Relaxed surfaces of YAl3B4O12 (R32)

Miller indices refer to the conventional cell with roughly a = 9.3 Å, c = 7.2 Å. A slab's termination, or an adsorbate's site, needn't be the most stable one. Unless it was free, the lattice is the bulk crystal's, which may come from another functional.

A (10-11) slab (6 Al, 8 B, 24 O and 2 Y atoms), relaxed in r2SCAN with the first 19 atoms held:
40
Lattice="5.8776 0 0 -1.4586 5.6937 0 0 0 25.3505" pbc="T T F"
O 0.022 4.506 10.646
B 4.108 1.075 10.831
O 5.219 0.293 10.981
Al 1.16 0.65 11.137
Y 2.96 3.814 11.137
O 1.054 2.5 11.293
B 0.022 3.383 11.443
O 3.02 0.796 11.628
O 4.867 3.233 12.326
O 1.113 0.308 13.025
O 1.925 4.375 13.136
Al 2.96 0.45 13.525
B 0.022 0.028 13.824
O 4.808 0.875 13.824
O 2.901 2.355 13.824
B 1.813 3.199 13.824
Al 4.761 2.77 14.124
O 0.702 2.8 14.512
O 4.441 4.595 14.624
O 2.661 2.261 7.716
O 4.829 0.635 7.75
Al 4.388 2.292 8.233
O 4.427 4.249 8.292
B 3.307 5.126 8.306
B 1.549 1.92 8.366
O 0.408 2.774 8.357
Al 0.34 4.595 8.847
O 2.191 4.672 9.053
O 1.484 0.746 9.174
O 4.047 2.165 10.02
O 2.514 0.196 15.356
O 4.393 2.614 16.021
B 1.173 4.884 16.316
Al 4.204 4.533 16.404
Y 1.618 1.99 16.538
O 2.38 4.207 16.548
O 5.547 0.681 16.827
B 4.402 1.501 16.887
O 0.071 4.422 16.979
O 3.333 1.338 17.68

A (01-12) slab (12 Al, 16 B, 48 O and 4 Y atoms), relaxed in r2SCAN:
80
Lattice="5.8776 0 0 0 9.2864 0 0 0 29.0957" pbc="T T F"
B 1.912 6.429 7.617
O 3.101 7.163 7.558
O 2.023 5.075 7.651
O 0.59 6.958 7.859
Al 4.719 6.828 8.258
O 5.571 3.425 9.048
O 5.68 0.567 9.157
B 4.503 0.008 9.53
B 4.533 4.073 9.538
Y 1.512 4.446 9.535
O 4.516 5.499 9.529
O 4.479 7.914 9.696
Al 1.426 0.47 9.836
O 3.285 0.695 9.821
O 3.45 3.479 10.172
O 2.267 6.387 10.691
O 1.449 1.958 10.854
O 1.183 8.502 11.041
Al 4.091 6.645 11.059
B 1.206 7.123 11.091
Al 3.319 2.092 11.365
B 0.304 2.574 11.401
O 0.084 6.527 11.615
O 5.111 1.762 11.695
O 0.412 3.888 11.655
O 3.939 8.071 12.262
O 4.044 5.313 12.416
O 2.912 0.817 12.815
O 2.961 3.235 12.858
B 2.949 4.62 12.894
Al 0.017 5.121 12.922
B 2.911 8.722 12.883
Y 5.845 9.194 12.927
O 1.867 5.303 13.419
O 1.909 8.106 13.589
O 0.793 1.808 13.988
Al 2.608 2.026 14.314
B 5.564 2.528 14.328
O 5.461 3.888 14.253
O 5.828 6.473 14.308
O 4.468 1.83 14.788
Al 1.811 6.669 14.781
B 4.732 7.171 14.767
O 4.836 8.531 14.843
O 3.626 6.451 15.108
O 2.51 3.463 15.507
O 2.552 0.66 15.676
Al 4.402 0.478 16.174
B 1.508 4.078 16.212
Y 4.452 4.551 16.169
O 1.458 7.878 16.238
B 1.47 9.264 16.201
O 1.507 5.461 16.28
O 0.375 0.67 16.679
O 0.48 3.428 16.834
O 5.185 6.406 17.401
O 4.007 8.531 17.441
O 4.335 1.884 17.481
Al 1.1 6.735 17.731
B 4.115 7.217 17.694
Al 0.328 2.002 18.037
B 3.213 2.479 18.005
O 3.236 3.859 18.055
O 2.97 6.601 18.242
O 2.152 1.744 18.405
O 0.969 8.122 18.923
Al 2.993 5.113 19.259
O 1.134 5.339 19.275
O 5.817 3.271 19.4
O 5.781 0.856 19.567
B 5.793 4.651 19.566
B 5.763 8.716 19.557
Y 2.907 9.089 19.56
O 4.617 5.21 19.939
O 4.726 8.068 20.048
Al 5.577 2.185 20.837
O 3.829 2.315 21.237
O 2.396 0.432 21.444
B 2.507 1.786 21.479
O 1.318 2.52 21.537

A (11-23) slab (15 Al, 20 B, 60 O and 5 Y atoms), relaxed in r2SCAN with the first 48 atoms held:
100
Lattice="5.8776 0 0 1.4586 14.3141 0 0 0 28.5782" pbc="T T F"
Al 5.878 5.022 11.86
O 3.971 8.052 11.926
Al 3.259 11.381 11.86
B 6.189 11.89 11.984
O 5.078 11.109 12.138
O 0.8 1.552 12.2
O 1.847 5.078 12.377
O 6.3 13.183 12.413
Al 2.619 1.67 12.571
B 5.567 2.181 12.688
B 2.939 8.522 12.688
Y 5.878 9.037 12.809
O 5.455 3.528 12.884
O 4.478 1.398 13.005
O 2.939 9.862 13.005
O 1.906 7.761 13.158
O 5.818 6.055 13.488
O 2.572 0.027 13.56
O 2.939 12.211 13.56
B 2.939 13.555 13.878
Al 1.8 6.104 13.998
Al 5.878 14.059 13.998
O 2.513 2.775 14.064
B 4.73 6.613 14.122
O 3.619 5.832 14.276
O 6.677 10.589 14.338
O 1.847 14.115 14.515
O 4.842 7.905 14.551
Al 2.619 10.707 14.709
B 1.48 3.245 14.825
B 5.567 11.218 14.825
Y 4.419 3.76 14.947
O 5.455 12.565 15.022
O 1.48 4.585 15.143
O 4.478 10.435 15.143
O 0.448 2.483 15.296
O 4.36 0.778 15.626
O 1.48 6.934 15.698
O 2.572 9.063 15.698
B 1.48 8.278 16.016
Al 0.342 0.827 16.136
Al 4.419 8.782 16.136
O 2.513 11.812 16.202
B 3.271 1.336 16.26
O 2.161 0.555 16.414
O 5.219 5.312 16.476
O 3.383 2.628 16.688
O 6.266 8.838 16.652
O 5.827 4.831 7.828
B 4.632 4.878 8.433
O 3.768 3.767 8.68
Y 1.802 4.97 8.84
O 4.005 6.053 8.832
O 1.651 2.46 9.197
Al 3.421 2.37 9.825
B 0.466 2.751 9.835
O 5.664 13.402 9.751
O 5.244 1.893 9.872
O 2.178 6.861 10.144
O 0.429 4.012 10.396
B 4.57 13.755 10.423
Al 3.97 6.776 10.531
B 1.018 7.473 10.578
O 5.83 6.567 10.745
Y 1.554 14.108 10.717
O 2.916 0.798 10.786
O 6.73 8.753 10.845
O 3.517 12.902 10.782
O 1.482 11.436 11.396
O 3 3.154 11.464
O 4.017 5.249 11.511
B 2.942 4.48 11.829
Al 1.175 5.34 16.752
B 1.482 12.306 16.914
B 4.102 6.008 17.014
O 4.04 7.308 17.093
Y 4.391 12.788 17.068
O 6.287 11.603 17.329
O 1.504 13.648 17.272
O 2.975 5.207 17.36
O 4.366 9.835 17.788
O 5.889 1.699 17.926
O 1.11 3.872 17.928
B 5.84 3.093 18.239
Al 3.019 3.494 18.222
Al 6.223 10.028 18.22
B 3.193 10.287 18.385
O 2.064 9.609 18.522
O 3.735 0.094 18.726
O 4.743 3.67 18.728
O 3.254 11.677 18.724
Al 5.559 0.129 18.884
B 2.644 0.851 19.195
O 2.594 2.159 19.325
O 1.487 0.062 19.478
O 5.877 10.816 19.818
Al 3.014 12.697 20.12
O 6.999 12.942 20.177
B 5.78 12.053 20.306
O 4.621 12.594 20.846

A (31-42) slab (18 Al, 24 B, 72 O and 6 Y atoms), relaxed in r2SCAN with the first 55 atoms held:
120
Lattice="5.8776 0 0 0.0434 16.1241 0 0 0 29.0033" pbc="T T F"
O 5.078 0.149 11.864
O 1.925 11.931 11.94
O 3.349 14.229 11.857
Y 4.419 5.368 12.139
B 4.441 13.43 12.139
B 1.48 5.063 12.572
O 2.513 4.181 12.724
B 5.567 2.683 12.763
B 1.813 11.052 12.98
O 0.8 1.996 13.166
Al 2.619 2.385 13.194
O 1.113 8.059 13.19
O 2.939 0.488 13.344
O 2.901 10.256 13.261
O 4.441 12.634 13.269
Al 4.761 10.747 13.406
O 0.448 5.217 13.454
O 1.079 14.123 13.484
O 4.478 2.686 13.608
Al 2.96 8.36 13.614
O 3.383 6.563 13.837
O 4.808 8.861 13.755
O 0.702 10.905 13.762
Y 0 0 14.037
B 0.022 8.062 14.037
B 2.982 15.819 14.47
O 4.015 14.937 14.622
B 1.191 13.439 14.661
B 3.271 5.684 14.878
O 2.572 2.691 15.088
O 2.302 12.752 15.064
Al 4.121 13.141 15.092
O 4.36 4.888 15.159
O 0.022 7.266 15.167
O 4.441 11.244 15.242
Al 0.342 5.379 15.304
O 2.538 8.755 15.382
O 1.95 15.973 15.352
Al 4.419 2.992 15.512
O 0.103 13.442 15.506
O 4.842 1.195 15.735
O 0.389 3.493 15.653
O 2.161 5.536 15.66
B 1.48 2.694 15.935
Y 1.502 10.756 15.935
B 4.441 10.451 16.368
O 5.473 9.569 16.52
B 2.65 8.071 16.559
B 4.73 0.316 16.776
O 3.76 7.384 16.961
Al 5.579 7.773 16.99
O 4.074 13.447 16.986
O 1.48 1.898 17.064
O 0.022 5.876 17.14
O 5.862 15.644 17.057
O 5.151 0.315 7.71
O 2.542 13.923 7.72
Y 1.318 15.607 8.411
B 4.568 15.692 8.622
B 2.655 13.278 8.876
O 5.309 14.502 8.888
O 3.694 12.42 9.305
O 3.468 15.991 9.461
O 4.141 3.121 9.574
O 1.697 3.187 9.64
O 0.271 11.237 9.583
Al 5.495 12.918 9.615
O 3.979 8.787 9.656
O 1.59 13.473 9.799
O 0.339 1.038 9.995
Al 5.863 2.771 9.975
B 2.916 2.75 10.118
Y 2.884 10.545 10.283
B 5.899 10.347 10.587
O 0.96 9.322 10.701
B 4.087 8.053 10.761
B 0.3 0.237 11.073
O 5.172 7.233 11.126
O 2.937 1.902 11.298
O 5.552 13.416 11.344
O 1.459 15.6 11.329
Al 3.27 0.046 11.361
Al 1.111 7.664 11.441
O 1.56 5.913 11.487
O 4.887 10.565 11.513
O 5.564 3.443 11.63
O 3.018 8.059 11.683
Al 1.55 13.724 11.701
Al 1.927 16.082 17.088
O 3.37 10.564 17.198
Al 0.075 13.737 17.279
O 3.974 3.376 17.361
O 1.562 8.088 17.378
O 3.587 0.163 17.474
O 1.863 14.293 17.643
O 0.479 12.002 17.712
Y 3.034 5.416 17.929
B 2.98 13.433 17.903
B 0.051 5.198 18.333
O 1.121 4.365 18.519
B 4.058 2.596 18.575
Al 1.156 2.619 18.707
B 0.32 11.138 18.823
O 5.59 8.233 18.856
O 2.938 12.6 18.932
O 5.328 2.23 19.003
Al 3.335 10.852 18.995
O 1.446 10.335 19.11
O 2.856 2.427 19.247
O 4.904 5.385 19.21
Al 1.588 8.441 19.177
O 3.363 9.03 19.471
O 5.051 11.004 19.472
O 1.992 6.738 19.657
B 4.55 8.345 19.8
B 1.948 5.926 20.874
Al 4.877 5.975 20.953
O 4.691 7.715 20.962
O 3.176 5.471 21.287
O 0.704 5.638 21.374
